Relaxed structures from a DFT study of an adatom of W on free-standing monolayer 2H-WTe2

They can include metastable forms and reference structures, such as a clean host or a free molecule. Learned potentials proposed many of the starting structures, and made any amorphous part.

A slab (Te72W37, charge +1, net moment 5 μB), relaxed in r2SCAN+rVV10:
109
Lattice="21.2283 0 0 -10.6142 18.3843 0 0 0 20" pbc="T T F"
Te 7.079 2.044 7.344
Te 10.618 2.043 7.313
Te 14.154 2.044 7.319
Te 17.687 2.045 7.342
Te 3.547 2.057 7.313
Te -1.771 5.103 7.326
Te 5.316 5.108 7.322
Te 8.851 5.107 7.311
Te 12.385 5.106 7.326
Te 15.921 5.105 7.319
Te -3.536 8.169 7.33
Te 0.003 8.164 7.324
Te 3.542 8.17 7.316
Te 7.08 8.169 7.329
Te 10.617 8.166 7.311
Te 14.154 8.167 7.313
Te -5.304 11.228 7.314
Te -1.767 11.233 7.316
Te 1.772 11.234 7.333
Te 5.31 11.232 7.316
Te 8.849 11.227 7.322
Te 12.383 11.232 7.343
Te -7.076 14.287 7.319
Te -3.545 14.303 7.35
Te 0.003 14.298 7.317
Te 3.546 14.3 7.324
Te 10.606 14.285 7.313
Te -5.297 17.369 7.32
Te -1.762 17.364 7.314
Te 1.772 17.363 7.331
Te 5.31 17.368 7.326
Te 0.002 2.044 7.357
Te 1.778 5.1 7.352
Te 7.087 14.295 7.352
Te -8.835 17.357 7.418
Te 8.845 17.362 7.357
W 10.608 0.008 9.121
W 14.158 0.008 9.125
W 17.677 0.001 9.141
W 3.62 0.065 9.145
W 1.797 3.046 9.15
W -1.777 3.076 9.14
W 5.292 3.074 9.134
W 8.866 3.075 9.121
W 12.383 3.056 9.12
W 15.909 3.071 9.13
W -0.011 6.126 9.132
W 3.562 6.141 9.128
W 7.087 6.116 9.121
W 10.608 6.132 9.118
W 14.16 6.133 9.12
W 17.687 6.12 9.125
W -1.759 9.197 9.122
W 1.775 9.179 9.123
W 5.301 9.196 9.121
W 8.861 9.189 9.121
W 12.384 9.169 9.121
W 15.912 9.194 9.12
W -3.54 12.233 9.123
W 7.078 12.229 9.128
W -7.053 12.256 9.128
W -0.009 12.261 9.121
W 3.553 12.258 9.123
W 10.599 12.264 9.133
W 12.368 15.216 9.144
W -5.339 15.339 9.136
W -1.75 15.333 9.123
W 1.771 15.31 9.123
W 5.304 15.331 9.133
W 8.876 15.306 9.15
W -3.526 18.365 9.128
W 21.182 0.027 9.163
Te -8.789 17.33 10.818
Te 7.092 2.047 10.91
Te 10.619 2.044 10.927
Te 14.143 2.046 10.93
Te 17.672 2.054 10.933
Te -1.78 5.125 10.939
Te 1.785 5.128 10.921
Te 5.323 5.118 10.932
Te 8.854 5.108 10.928
Te 12.383 5.107 10.912
Te 15.914 5.113 10.929
Te -3.538 8.174 10.914
Te 0.002 8.174 10.928
Te 3.544 8.177 10.932
Te 7.08 8.169 10.912
Te 10.618 8.163 10.927
Te 14.154 8.166 10.926
Te -5.299 11.221 10.932
Te -1.765 11.233 10.928
Te 1.77 11.235 10.912
Te 5.305 11.227 10.931
Te 8.844 11.216 10.932
Te 12.388 11.219 10.91
Te -3.534 14.297 10.904
Te 0.004 14.297 10.928
Te 3.537 14.296 10.928
Te 7.067 14.276 10.921
Te -1.753 17.363 10.933
Te 1.767 17.362 10.914
Te 5.286 17.364 10.939
Te 0.001 2.113 10.973
Te 3.566 2.071 10.973
Te -7.057 14.263 10.952
Te 10.604 14.261 10.972
Te 8.786 17.328 10.974
Te -5.267 17.364 10.952
W -10.395 18.262 12.689

A slab (Te72W37, charge +1, net moment 3 μB), relaxed in r2SCAN+rVV10:
109
Lattice="21.2283 0 0 -10.6142 18.3843 0 0 0 20" pbc="T T F"
Te 10.603 2.049 7.731
Te 14.153 2.05 7.736
Te 8.836 5.106 7.746
Te 12.372 5.113 7.749
Te 15.915 5.103 7.734
Te -3.539 8.183 7.746
Te 10.609 8.178 7.745
Te 14.141 8.178 7.73
Te -5.312 11.241 7.743
Te -1.767 11.239 7.734
Te -0.001 14.298 7.735
Te -1.777 17.366 7.746
Te 1.76 17.36 7.749
Te 7.044 2.043 7.833
Te 17.709 2.032 7.836
Te -1.774 5.112 7.775
Te 5.304 5.081 7.789
Te 0.009 8.161 7.754
Te 3.548 8.164 7.755
Te 7.081 8.168 7.787
Te 1.778 11.231 7.769
Te 5.319 11.231 7.756
Te 8.866 11.25 7.788
Te 12.368 11.261 7.83
Te -7.088 14.322 7.848
Te -3.564 14.315 7.831
Te 3.553 14.299 7.756
Te -5.334 17.363 7.85
Te 5.304 17.366 7.778
Te 3.513 1.99 7.9
Te 0.021 2.082 7.87
Te 1.788 5.088 7.862
Te 7.103 14.294 7.862
Te 10.648 14.345 7.898
Te 8.826 17.327 7.873
Te -8.973 17.435 8.362
W 10.603 0.014 9.54
W 14.13 0.018 9.547
W 12.376 3.053 9.536
W 10.595 6.139 9.546
W 14.159 6.14 9.534
W 17.662 6.142 9.544
W -1.754 9.207 9.543
W 15.905 9.197 9.537
W -0.013 12.266 9.544
W 1.765 15.302 9.545
W -1.761 3.123 9.628
W 5.272 3.085 9.645
W 8.874 3.081 9.563
W 15.892 3.083 9.565
W 7.082 6.105 9.573
W -0.028 6.155 9.592
W 3.59 6.165 9.597
W 1.776 9.174 9.558
W 5.29 9.203 9.565
W 8.868 9.199 9.572
W 12.383 9.159 9.561
W -7.023 12.247 9.597
W -3.531 12.21 9.561
W 7.071 12.195 9.597
W 3.559 12.26 9.559
W 10.579 12.274 9.644
W -1.725 15.338 9.562
W 5.273 15.333 9.594
W -3.505 18.343 9.6
W 7.035 18.349 9.631
W 1.794 3.073 9.708
W -5.33 15.333 9.667
W 8.852 15.293 9.707
W 3.734 0.046 9.794
W 20.822 0.24 9.839
W 12.441 15.123 9.792
Te 12.381 5.109 11.323
Te -3.545 8.192 11.33
Te 7.079 8.169 11.349
Te 1.765 11.238 11.336
Te 1.749 17.36 11.333
Te 10.628 2.045 11.355
Te 7.117 2.051 11.369
Te 14.125 2.055 11.356
Te 17.648 2.069 11.381
Te 5.336 5.141 11.418
Te 8.862 5.111 11.371
Te 15.898 5.127 11.355
Te -1.832 5.204 11.393
Te 1.798 5.22 11.401
Te -0.006 8.205 11.372
Te 3.544 8.205 11.388
Te 10.62 8.155 11.37
Te 14.158 8.158 11.353
Te -5.27 11.182 11.379
Te -1.751 11.227 11.361
Te 5.282 11.214 11.389
Te 8.831 11.192 11.417
Te 12.398 11.194 11.368
Te 6.995 14.218 11.402
Te -3.475 14.263 11.358
Te 0.017 14.289 11.362
Te 3.508 14.288 11.373
Te -1.705 17.358 11.381
Te 5.197 17.371 11.396
Te 3.577 2.094 11.543
Te -6.946 14.133 11.524
Te 10.59 14.235 11.541
Te -5.101 17.332 11.525
Te -0.026 2.414 11.612
Te 8.524 17.2 11.616
Te -8.277 17.029 11.771
W -10.409 18.277 12.27

A slab (Te72W37, charge +1, net moment 1 μB), relaxed in r2SCAN+rVV10:
109
Lattice="21.2283 0 0 -10.6142 18.3843 0 0 0 20" pbc="T T F"
Te 1.769 5.295 8.049
Te -5.143 17.267 8.049
Te 8.655 17.252 8.012
Te 3.549 2.048 8.245
Te 7.085 2.018 8.199
Te 10.613 2.039 8.19
Te 14.123 2.04 8.192
Te 17.645 2.012 8.195
Te -0.042 2.111 8.232
Te -1.78 5.137 8.211
Te 5.291 5.125 8.199
Te 8.833 5.099 8.212
Te 12.369 5.103 8.191
Te 15.905 5.099 8.208
Te -3.562 8.174 8.187
Te -0.032 8.21 8.203
Te 3.545 8.21 8.211
Te 7.074 8.17 8.19
Te 10.605 8.159 8.191
Te 14.135 8.16 8.198
Te -5.316 11.21 8.187
Te -1.774 11.231 8.188
Te 1.757 11.24 8.191
Te 5.286 11.23 8.181
Te 8.829 11.209 8.193
Te 12.369 11.223 8.208
Te 7.035 14.248 8.21
Te -7.055 14.273 8.211
Te -3.519 14.25 8.203
Te -0.001 14.284 8.191
Te 3.515 14.285 8.195
Te 10.566 14.273 8.195
Te -8.806 17.291 8.232
Te -1.73 17.348 8.211
Te 1.755 17.345 8.18
Te 5.244 17.351 8.21
W 10.644 0.002 9.998
W 14.094 0.001 9.998
W 1.685 0.972 10
W 8.845 3.035 9.999
W 15.894 3.038 9.999
W 5.359 3.093 9.999
W 12.366 3.067 9.998
W 19.359 3.087 9.999
W 1.721 3.529 9.999
W 3.498 6.149 9.999
W 7.052 6.141 9.999
W 10.612 6.125 9.998
W 14.13 6.119 9.998
W 0.035 6.161 9.999
W 17.675 6.15 9.999
W -1.809 9.207 9.998
W 1.751 9.215 9.998
W 5.325 9.215 9.998
W 8.84 9.174 9.998
W 12.365 9.175 9.998
W 15.906 9.182 9.998
W -3.545 12.212 9.998
W 3.526 12.245 9.998
W 7.049 12.204 9.998
W 10.579 12.244 9.998
W 14.165 12.23 9.999
W -0.008 12.25 9.998
W 12.354 15.221 9.999
W -5.261 15.332 9.998
W -1.757 15.292 9.998
W 1.754 15.314 9.998
W 5.273 15.299 9.999
W 8.793 15.326 9.999
W -6.697 18.109 9.998
W 10.114 18.093 10
W -3.539 18.337 9.998
W 7.056 18.334 9.999
Te 3.549 2.048 11.754
Te 7.086 2.018 11.799
Te 10.614 2.039 11.807
Te 14.122 2.04 11.804
Te 17.645 2.012 11.803
Te -0.044 2.11 11.765
Te -1.78 5.137 11.787
Te 5.291 5.126 11.799
Te 8.833 5.099 11.784
Te 12.369 5.103 11.805
Te 15.905 5.099 11.789
Te -3.563 8.174 11.81
Te -0.032 8.211 11.794
Te 3.545 8.21 11.786
Te 7.074 8.171 11.807
Te 10.605 8.159 11.805
Te 14.135 8.16 11.798
Te -5.315 11.21 11.81
Te -1.774 11.231 11.808
Te 1.757 11.24 11.805
Te 5.286 11.23 11.816
Te 8.829 11.209 11.804
Te 12.369 11.223 11.789
Te -3.519 14.25 11.794
Te 7.034 14.247 11.788
Te -7.055 14.272 11.787
Te -0.001 14.284 11.805
Te 3.515 14.284 11.801
Te 10.566 14.273 11.803
Te -8.808 17.29 11.765
Te -1.73 17.348 11.786
Te 1.755 17.345 11.816
Te 5.243 17.351 11.787
Te 1.769 5.295 11.949
Te -5.144 17.267 11.948
Te 8.653 17.251 11.988

A slab (Te72W37, charge +1, net moment 5 μB), relaxed in r2SCAN+rVV10:
109
Lattice="21.2283 0 0 -10.6142 18.3843 0 0 0 20" pbc="T T F"
Te 3.553 2.048 7.199
Te 7.081 2.047 7.208
Te 10.613 2.044 7.233
Te 14.145 2.046 7.208
Te 17.671 2.035 7.2
Te -1.772 5.119 7.192
Te 1.782 5.118 7.2
Te 5.308 5.107 7.249
Te 8.847 5.11 7.205
Te 12.381 5.109 7.204
Te 15.92 5.108 7.243
Te -3.541 8.173 7.206
Te 3.544 8.174 7.208
Te 7.079 8.172 7.205
Te 10.615 8.172 7.229
Te 14.151 8.173 7.203
Te -5.306 11.236 7.232
Te -1.767 11.235 7.206
Te 1.77 11.235 7.208
Te 5.307 11.234 7.233
Te 8.846 11.233 7.205
Te 12.384 11.233 7.203
Te -7.076 14.297 7.206
Te -3.537 14.301 7.206
Te 0.001 14.3 7.235
Te 3.54 14.299 7.212
Te 7.076 14.292 7.208
Te 10.615 14.298 7.242
Te -8.837 17.356 7.192
Te -1.768 17.364 7.208
Te 1.77 17.365 7.212
Te 8.828 17.351 7.201
Te 0.012 2.051 7.303
Te 0.004 8.163 7.252
Te -5.313 17.37 7.251
Te 5.309 17.365 7.253
W 3.495 0.03 9.025
W 7.102 0.02 9.019
W 14.131 0.019 9.023
W 17.72 0.019 9.033
W 5.312 3.031 9.025
W 15.914 3.037 9.018
W 1.876 3.126 9.034
W 8.83 3.079 9.017
W 12.396 3.079 9.017
W 19.365 3.118 9.012
W -3.508 6.142 9.019
W 0.003 6.076 9.025
W 3.512 6.149 9.025
W 7.102 6.144 9.018
W 10.614 6.111 9.014
W 14.128 6.145 9.015
W -1.795 9.204 9.017
W 1.8 9.205 9.019
W 5.312 9.172 9.017
W 8.83 9.202 9.014
W 12.4 9.203 9.013
W 15.918 9.172 9.014
W 0.001 12.235 9.016
W 10.616 12.228 9.015
W -3.519 12.268 9.015
W 3.522 12.265 9.018
W 7.095 12.261 9.017
W 14.133 12.265 9.014
W -8.819 15.341 9.019
W -5.31 15.292 9.017
W -1.787 15.332 9.016
W 1.788 15.331 9.019
W 5.313 15.293 9.023
W 8.818 15.328 9.018
W 10.613 18.279 9.013
W -0.001 18.367 9.018
Te -0.009 2.041 10.643
Te 7.091 2.045 10.832
Te 10.613 2.045 10.8
Te 14.138 2.049 10.83
Te -1.775 5.124 10.847
Te 5.315 5.112 10.796
Te 8.85 5.111 10.826
Te 12.38 5.112 10.825
Te 15.915 5.115 10.792
Te -3.543 8.177 10.827
Te 0.001 8.17 10.788
Te 3.547 8.183 10.833
Te 7.082 8.174 10.826
Te 10.616 8.172 10.797
Te 14.149 8.175 10.824
Te -5.306 11.236 10.796
Te -1.769 11.237 10.825
Te 1.769 11.237 10.827
Te 5.308 11.233 10.8
Te 8.848 11.23 10.825
Te 12.385 11.231 10.824
Te -7.074 14.293 10.827
Te -3.537 14.299 10.825
Te -0.001 14.299 10.799
Te 3.536 14.296 10.828
Te 7.075 14.284 10.83
Te 10.619 14.29 10.792
Te -8.834 17.351 10.847
Te -5.307 17.365 10.788
Te -1.767 17.362 10.827
Te 1.765 17.363 10.828
Te 5.299 17.359 10.8
Te 3.572 2.041 10.857
Te 17.674 2.038 10.862
Te 1.785 5.138 10.856
Te 8.831 17.353 10.861
W 19.888 1.257 12.808

A slab (Te72W37, charge +2, net moment 4 μB), relaxed in HSE06:
109
Lattice="21.1208 0 0 -10.5604 18.2912 0 0 0 20" pbc="T T F"
Te 3.527 2.036 7.494
Te 7.039 2.037 7.481
Te 10.561 2.036 7.458
Te 14.083 2.037 7.482
Te 17.595 2.035 7.495
Te -1.767 5.077 7.492
Te 1.769 5.077 7.491
Te 5.285 5.077 7.48
Te 8.803 5.082 7.457
Te 12.319 5.082 7.457
Te 15.838 5.076 7.48
Te -3.524 8.129 7.461
Te 0.001 8.117 7.48
Te 3.525 8.129 7.461
Te 7.045 8.127 7.459
Te 10.561 8.127 7.456
Te 14.077 8.127 7.459
Te -5.282 11.174 7.46
Te -1.76 11.177 7.459
Te 1.762 11.177 7.459
Te 5.283 11.174 7.461
Te 8.806 11.177 7.482
Te 12.316 11.177 7.482
Te -7.045 14.22 7.49
Te -3.53 14.232 7.481
Te 0.001 14.228 7.458
Te 3.532 14.232 7.482
Te 7.048 14.221 7.493
Te 10.561 14.219 7.494
Te -5.277 17.283 7.489
Te -1.757 17.279 7.461
Te 1.759 17.278 7.461
Te 5.28 17.283 7.491
Te 0.001 2.023 7.609
Te -8.806 17.278 7.612
Te 8.809 17.28 7.611
W 3.587 0.039 9.329
W 10.561 0.005 9.26
W 14.065 -0.002 9.277
W 17.539 0.039 9.33
W 5.279 3.048 9.293
W 15.843 3.048 9.293
W 1.825 3.082 9.33
W 8.81 3.056 9.263
W 12.313 3.056 9.263
W 19.298 3.081 9.329
W -3.528 6.112 9.276
W 0.001 6.084 9.29
W 3.53 6.111 9.276
W 7.051 6.099 9.263
W 10.561 6.098 9.258
W 14.071 6.099 9.263
W -1.767 9.147 9.262
W 1.769 9.147 9.262
W 5.285 9.144 9.26
W 8.805 9.134 9.264
W 12.317 9.134 9.263
W 15.837 9.143 9.26
W -7.029 12.179 9.276
W -3.522 12.183 9.262
W 0.001 12.194 9.257
W 3.524 12.184 9.263
W 7.031 12.179 9.277
W 10.561 12.197 9.294
W -1.752 15.249 9.262
W 1.754 15.249 9.262
W 8.805 15.17 9.331
W 12.319 15.166 9.33
W -5.292 15.25 9.29
W 5.293 15.25 9.291
W -3.502 18.289 9.276
W 0.001 0.001 9.444
Te 7.068 2.038 11.07
Te 10.561 2.035 11.063
Te 14.054 2.039 11.071
Te 3.568 2.06 11.137
Te 17.554 2.06 11.137
Te 0 2.206 11.089
Te -1.788 5.147 11.103
Te 1.79 5.147 11.104
Te 5.3 5.101 11.072
Te 8.809 5.085 11.063
Te 12.313 5.085 11.063
Te 15.822 5.101 11.072
Te -3.528 8.148 11.068
Te 0.001 8.146 11.061
Te 3.529 8.148 11.068
Te 7.043 8.128 11.062
Te 10.561 8.12 11.064
Te 14.079 8.128 11.062
Te -5.267 11.16 11.069
Te -1.756 11.179 11.059
Te 1.757 11.179 11.059
Te 5.268 11.161 11.07
Te 8.793 11.151 11.072
Te 12.33 11.151 11.071
Te -6.995 14.167 11.105
Te -3.504 14.217 11.059
Te 0.001 14.222 11.06
Te 3.505 14.217 11.061
Te 6.998 14.168 11.105
Te 10.561 14.172 11.139
Te -8.648 17.188 11.082
Te 8.652 17.19 11.089
Te -5.206 17.266 11.105
Te -1.738 17.272 11.068
Te 1.74 17.272 11.068
Te 5.209 17.267 11.106
W 0.008 -0.002 12.544

A slab (Te72W37, charge +1, net moment 5 μB), relaxed in HSE06:
109
Lattice="21.1208 0 0 -10.5604 18.2912 0 0 0 20" pbc="T T F"
Te 10.562 2.034 7.436
Te 8.804 5.081 7.434
Te 12.321 5.081 7.434
Te -3.52 8.127 7.438
Te 3.524 8.127 7.438
Te 7.045 8.127 7.436
Te 10.562 8.127 7.434
Te 14.08 8.127 7.436
Te -5.28 11.176 7.438
Te -1.759 11.176 7.438
Te 1.763 11.176 7.438
Te 5.284 11.176 7.438
Te 0.002 14.227 7.438
Te -1.758 17.276 7.438
Te 1.762 17.276 7.438
Te 3.522 2.031 7.478
Te 7.037 2.035 7.458
Te 14.088 2.035 7.458
Te 17.603 2.032 7.477
Te -1.762 5.067 7.474
Te 1.766 5.067 7.474
Te 5.283 5.073 7.458
Te 15.842 5.073 7.458
Te 0.002 8.113 7.459
Te 8.808 11.18 7.458
Te 12.317 11.18 7.458
Te -7.051 14.229 7.475
Te -3.531 14.233 7.458
Te 3.535 14.233 7.459
Te 7.055 14.229 7.474
Te 10.563 14.226 7.478
Te -5.288 17.284 7.474
Te 5.291 17.284 7.474
Te 0.002 1.996 7.613
Te -8.829 17.292 7.612
Te 8.833 17.292 7.613
W 10.563 0.001 9.235
W 8.809 3.054 9.238
W 12.316 3.055 9.238
W 7.052 6.099 9.238
W 10.563 6.096 9.233
W 14.073 6.098 9.238
W -5.28 9.144 9.235
W -1.765 9.147 9.239
W 1.769 9.147 9.239
W 5.284 9.144 9.235
W 8.805 9.135 9.238
W 12.32 9.136 9.238
W -3.52 12.186 9.239
W 0.002 12.193 9.234
W 3.524 12.186 9.239
W -1.753 15.247 9.239
W 1.756 15.247 9.239
W 3.576 0.041 9.311
W 17.548 0.042 9.311
W 5.28 3.046 9.27
W 15.846 3.046 9.27
W 1.826 3.074 9.311
W 19.299 3.074 9.311
W -3.525 6.112 9.251
W 0.002 6.084 9.27
W 3.529 6.111 9.252
W -7.028 12.18 9.251
W 7.032 12.18 9.251
W 10.563 12.197 9.27
W -5.288 15.248 9.27
W 5.293 15.248 9.27
W 8.812 15.174 9.311
W 12.313 15.174 9.311
W -3.501 18.288 9.251
W 3.505 18.288 9.251
W 0.003 -0.001 9.463
Te 7.066 2.037 11.046
Te 10.562 2.033 11.035
Te 14.058 2.037 11.045
Te 5.299 5.098 11.045
Te 8.809 5.084 11.036
Te 12.316 5.084 11.036
Te 15.826 5.098 11.045
Te -3.526 8.146 11.043
Te 0.002 8.144 11.038
Te 3.529 8.146 11.043
Te 7.044 8.128 11.035
Te 10.562 8.121 11.036
Te 14.081 8.128 11.035
Te -5.267 11.162 11.043
Te -1.755 11.179 11.035
Te 1.759 11.179 11.035
Te 5.271 11.162 11.043
Te 8.795 11.154 11.045
Te 12.33 11.153 11.046
Te -3.504 14.218 11.039
Te 0.002 14.222 11.035
Te 3.508 14.218 11.038
Te -1.74 17.272 11.043
Te 1.744 17.272 11.043
Te 3.566 2.057 11.12
Te 17.558 2.057 11.12
Te 0.002 2.234 11.128
Te -1.788 5.138 11.078
Te 1.791 5.137 11.078
Te -7.003 14.171 11.078
Te 7.007 14.172 11.078
Te 10.563 14.175 11.12
Te -8.623 17.173 11.13
Te 8.627 17.173 11.128
Te -5.214 17.271 11.078
Te 5.218 17.271 11.078
W 0.003 -0.001 12.566

A slab (Te72W37, charge +1, net moment 3 μB), relaxed in HSE06:
109
Lattice="21.1208 0 0 -10.5604 18.2912 0 0 0 20" pbc="T T F"
Te 10.546 2.041 7.673
Te 14.077 2.043 7.682
Te -1.767 5.08 7.72
Te 5.273 5.059 7.726
Te 8.787 5.084 7.687
Te 12.304 5.09 7.717
Te 15.83 5.078 7.681
Te -3.523 8.139 7.717
Te 0.006 8.115 7.696
Te 3.524 8.122 7.696
Te 10.551 8.139 7.687
Te 14.066 8.138 7.672
Te -5.285 11.183 7.682
Te -1.759 11.18 7.675
Te 1.768 11.174 7.737
Te 5.29 11.179 7.696
Te 8.816 11.195 7.726
Te 0 14.225 7.675
Te 3.537 14.229 7.696
Te -1.767 17.277 7.683
Te 1.751 17.273 7.717
Te 5.278 17.282 7.72
Te 0.002 2.04 7.835
Te 3.496 1.984 7.826
Te 7.006 2.035 7.798
Te 17.61 2.027 7.8
Te 1.772 5.047 7.833
Te 7.04 8.13 7.755
Te 12.301 11.206 7.798
Te -7.055 14.249 7.78
Te -3.548 14.243 7.796
Te 7.077 14.234 7.834
Te 10.591 14.271 7.826
Te -5.307 17.277 7.78
Te 8.796 17.269 7.836
Te -8.906 17.335 8.283
W 10.528 0.025 9.486
W 14.075 0.029 9.496
W 12.308 3.022 9.484
W 8.842 3.079 9.508
W 15.792 3.077 9.517
W -0.05 6.13 9.54
W 3.583 6.142 9.542
W 7.041 6.055 9.519
W 10.519 6.121 9.494
W 14.098 6.121 9.484
W 17.572 6.088 9.496
W 1.763 9.105 9.506
W 12.315 9.094 9.508
W -1.728 9.169 9.491
W 5.239 9.17 9.512
W 8.837 9.166 9.519
W 15.803 9.162 9.486
W -3.514 12.127 9.506
W 7.034 12.117 9.542
W -6.969 12.199 9.54
W -0.033 12.214 9.491
W 3.558 12.212 9.506
W 1.756 15.203 9.492
W -1.699 15.271 9.506
W 5.228 15.27 9.541
W -3.489 18.227 9.54
W -1.753 3.114 9.582
W 5.22 3.084 9.587
W 10.5 12.229 9.587
W -5.33 15.271 9.605
W 6.987 18.252 9.583
W 3.725 0.062 9.722
W 1.78 3.013 9.653
W 12.369 15.033 9.723
W 8.843 15.242 9.654
W 20.773 0.202 9.813
Te 7.074 2.039 11.289
Te 10.568 2.036 11.307
Te 14.046 2.046 11.311
Te 17.549 2.063 11.32
Te 8.811 5.087 11.323
Te 12.312 5.086 11.253
Te 15.812 5.104 11.311
Te 1.784 5.176 11.321
Te 7.037 8.131 11.274
Te 10.561 8.117 11.323
Te 14.082 8.121 11.307
Te -3.529 8.151 11.258
Te -0.007 8.16 11.326
Te 3.521 8.161 11.341
Te -5.246 11.13 11.331
Te 12.332 11.145 11.288
Te -1.744 11.171 11.314
Te 1.755 11.181 11.261
Te 5.255 11.162 11.341
Te -3.466 14.195 11.277
Te 0.014 14.217 11.314
Te 3.491 14.218 11.326
Te 6.971 14.158 11.321
Te -1.701 17.269 11.331
Te 1.737 17.273 11.258
Te 5.303 5.117 11.369
Te -1.824 5.176 11.35
Te 8.782 11.14 11.369
Te 5.166 17.283 11.351
Te 3.557 2.081 11.491
Te -0.036 2.377 11.545
Te -6.921 14.071 11.466
Te 10.538 14.168 11.492
Te 8.486 17.134 11.545
Te -5.086 17.249 11.466
Te -8.251 16.957 11.662
W -10.351 18.172 12.328

A slab (Te72W37, net moment 6 μB), relaxed in HSE06:
109
Lattice="21.1208 0 0 -10.5604 18.2912 0 0 0 20" pbc="T T F"
Te -0.002 2.031 7.129
Te 3.523 2.03 7.108
Te 7.042 2.03 7.106
Te 10.56 2.03 7.106
Te 14.078 2.03 7.108
Te 17.604 2.031 7.131
Te -1.76 5.074 7.12
Te 1.76 5.083 7.107
Te 5.279 5.08 7.106
Te 8.801 5.08 7.103
Te 12.322 5.08 7.107
Te 15.841 5.084 7.107
Te -3.519 8.126 7.115
Te -0.001 8.125 7.115
Te 3.519 8.131 7.106
Te 7.04 8.13 7.103
Te 10.561 8.13 7.103
Te 14.082 8.131 7.107
Te -5.278 11.178 7.111
Te -1.76 11.177 7.113
Te 1.759 11.179 7.111
Te 5.278 11.178 7.106
Te 8.801 11.18 7.107
Te 12.323 11.178 7.106
Te -7.042 14.229 7.116
Te -3.52 14.226 7.113
Te 0.001 14.227 7.112
Te 3.523 14.229 7.116
Te 7.038 14.225 7.107
Te 10.564 14.225 7.107
Te -8.806 17.278 7.119
Te -5.284 17.276 7.115
Te -1.76 17.273 7.111
Te 1.764 17.276 7.115
Te 5.286 17.278 7.119
Te 8.801 17.277 7.131
W 0.004 -0.001 8.928
W 3.517 0.002 8.912
W 7.041 0.002 8.906
W 10.56 0.002 8.906
W 14.085 0.001 8.913
W 5.284 3.047 8.902
W 8.801 3.049 8.901
W 12.317 3.047 8.903
W -1.759 3.051 8.929
W 1.774 3.057 8.901
W 15.827 3.057 8.901
W 0.001 6.092 8.912
W 3.521 6.1 8.903
W 7.042 6.098 8.899
W 10.56 6.098 8.899
W 14.081 6.1 8.903
W 17.6 6.093 8.913
W -5.281 9.146 8.906
W -1.76 9.145 8.91
W 1.761 9.146 8.906
W 5.281 9.146 8.901
W 8.801 9.144 8.899
W 12.32 9.145 8.902
W -7.04 12.192 8.906
W -3.52 12.194 8.909
W 0 12.195 8.909
W 3.521 12.192 8.906
W 7.036 12.193 8.903
W 10.564 12.193 8.903
W -5.279 15.243 8.91
W -1.76 15.242 8.909
W 1.759 15.243 8.91
W 5.285 15.245 8.913
W 8.801 15.225 8.901
W 12.317 15.245 8.912
W 7.037 18.289 8.929
Te 0.004 2.034 10.728
Te 3.528 2.037 10.704
Te 7.043 2.034 10.701
Te 10.558 2.034 10.701
Te 14.074 2.037 10.705
Te 17.598 2.034 10.727
Te -1.76 5.088 10.718
Te 1.768 5.084 10.705
Te 5.283 5.082 10.696
Te 8.801 5.082 10.696
Te 12.318 5.082 10.696
Te 15.833 5.085 10.705
Te -3.522 8.13 10.704
Te 0.002 8.13 10.704
Te 3.523 8.13 10.7
Te 7.042 8.129 10.697
Te 10.559 8.129 10.697
Te 14.078 8.131 10.7
Te -5.28 11.177 10.704
Te -1.76 11.178 10.705
Te 1.761 11.177 10.703
Te 5.281 11.175 10.701
Te 8.8 11.175 10.695
Te 12.32 11.175 10.701
Te -7.04 14.224 10.704
Te -3.519 14.226 10.706
Te 0 14.226 10.706
Te 3.521 14.224 10.703
Te 7.041 14.218 10.705
Te 10.561 14.218 10.705
Te -8.793 17.271 10.718
Te -5.278 17.277 10.704
Te -1.76 17.276 10.703
Te 1.758 17.276 10.704
Te 5.274 17.271 10.719
Te 8.801 17.271 10.727
W 19.363 1.013 12.897
